Relaxed structures from a DFT study of the reaction O-Mo(NtBu)2(NMe2)* + O → O-Mo(NtBu)2(NMeCH2)* + OH (hydrogen abstraction by a radical; following O-H* + Mo(NtBu)2(NMe2)2 → O-Mo(NtBu)2(NMe2)* + HNMe2; the grafted Mo is bonded to one O of the surface) on α-cristobalite SiO2(101) with 4.9 single silanols per nm²

They can include metastable forms and reference structures, such as a clean host or a free molecule. Learned potentials proposed many of the starting structures, and made any amorphous part.

A slab (C10H38MoN3O64Si32, net moment 1 μB), relaxed in r2SCAN+rVV10 with the first 40 atoms held:
148
Lattice="12.8567 0 0 -2.0524 12.6918 0 0 0 25" pbc="T T F"
H 7.08 2.814 6
H 3.353 5.987 6
H -0.375 9.16 6
H 8.755 12.333 6
H 1.73 0.184 6.474
H 10.859 3.357 6.474
H 7.132 6.53 6.474
H 3.405 9.703 6.474
O 5.86 1.102 7.332
O 2.133 4.275 7.332
O 11.262 7.448 7.332
O 7.535 10.621 7.332
Si 6.589 2.542 7.355
Si 2.862 5.715 7.355
Si -0.866 8.888 7.355
Si 8.264 12.061 7.355
Si 2.254 0.295 7.843
O 9.267 0.518 7.774
Si 11.383 3.467 7.843
O 5.539 3.691 7.774
Si 7.656 6.64 7.843
O 1.812 6.864 7.774
Si 3.929 9.813 7.843
O 10.941 10.037 7.774
O 0 2.816 7.898
O 9.129 5.989 7.898
O 5.402 9.162 7.898
O 1.675 12.335 7.898
Si 5.232 0.017 8.345
O 2.383 1.84 8.29
Si 1.505 3.19 8.345
O 11.512 5.013 8.29
Si 10.634 6.363 8.345
O 7.785 8.186 8.29
Si 6.907 9.536 8.345
O 4.058 11.358 8.29
O 7.806 2.577 8.414
O 4.078 5.75 8.414
O 0.351 8.923 8.414
O 9.481 12.096 8.414
Si 10.775 11.238 8.848
Si 9.108 1.72 8.853
O 10.408 2.678 8.863
Si 5.378 4.892 8.854
O 6.681 5.847 8.864
Si 1.65 8.065 8.853
O 2.954 9.018 8.864
O -0.775 12.188 8.866
O 5.241 0.656 9.832
O 1.526 3.83 9.821
O 10.672 7.001 9.825
O 6.939 10.17 9.826
O 10.521 10.662 10.335
O 8.939 1.151 10.356
O 5.193 4.324 10.356
O 1.458 7.491 10.352
O 0.125 2.117 11.242
O 9.228 5.308 11.219
O 5.504 8.484 11.236
O 1.766 11.651 11.204
Si 4.602 0.377 11.292
Si 0.88 3.552 11.267
Si 10.005 6.729 11.261
Si 6.282 9.906 11.269
O -0.161 4.739 11.616
O 8.975 7.921 11.605
O 5.259 11.101 11.615
O 3.594 1.575 11.696
Si 11.061 10.822 11.849
Si 9.419 1.349 11.891
Si 5.675 4.519 11.891
Si 1.934 7.689 11.888
O -0.329 10.171 11.964
O 10.893 0.741 12.141
O 7.152 3.913 12.126
O 3.41 7.08 12.121
O 9.532 2.912 12.289
O 5.789 6.082 12.288
O 2.042 9.245 12.295
Si 1.187 10.621 12.322
O -1.659 12.375 12.277
O 5.777 0.36 12.404
Si 12.45 1.083 12.38
O 2.048 3.594 12.376
Si 8.697 4.288 12.368
O 11.159 6.741 12.395
Si 4.954 7.46 12.37
O 7.449 9.916 12.39
Si -0.375 5.878 12.748
Si 8.761 9.046 12.75
O 8.364 0.566 12.828
Si 3.357 2.739 12.804
O 4.641 3.73 12.846
O 0.894 6.876 12.83
O 10.042 10.034 12.838
Si 5.067 12.226 12.769
O 1.288 11.345 13.738
O -0.166 1.761 13.845
O 8.912 5.005 13.823
O 5.133 8.163 13.833
H 0.748 1.735 14.169
H 9.817 4.964 14.163
O -0.712 5.171 14.18
H 8.689 7.39 14.247
H 6.041 8.228 14.159
O 8.442 8.32 14.175
O 4.949 11.529 14.229
O 2.965 2.161 14.258
H -0.346 4.291 14.323
H 4.651 10.613 14.255
H 3.573 1.592 14.806
H 6.837 1.382 15.033
H 5.696 2.737 15.116
H 2.857 8.062 15.136
H 10.865 10.94 15.374
Mo 1.538 11.692 15.627
C 6.307 2.053 15.708
H 1.23 7.901 15.824
H -0.625 9.925 15.851
N 4.416 0.541 15.959
C 2.296 7.927 16.061
C -1.22 10.794 16.133
N -0.368 11.99 16.205
H 7.048 2.643 16.253
H 4.679 9.24 16.43
N 2.222 10.31 16.433
H 2.576 6.964 16.494
C 1.106 0.406 16.648
H 1.682 1.319 16.689
C 5.447 1.255 16.694
H 4.762 12.279 16.801
H 0.065 0.388 16.951
C 2.609 9.062 17.043
H 4.086 2.903 17.082
H -1.692 10.6 17.099
C 4.109 9.096 17.349
C 6.319 0.28 17.483
C 4.721 2.216 17.645
H 4.421 8.154 17.804
H 7.078 0.826 18.047
H 4.342 9.912 18.033
H 0.737 8.866 18.12
H 5.448 2.801 18.211
H 3.656 12.395 18.181
H 4.098 1.657 18.347
C 1.806 8.89 18.336
H 2.082 7.956 18.829
H 2.004 9.719 19.019
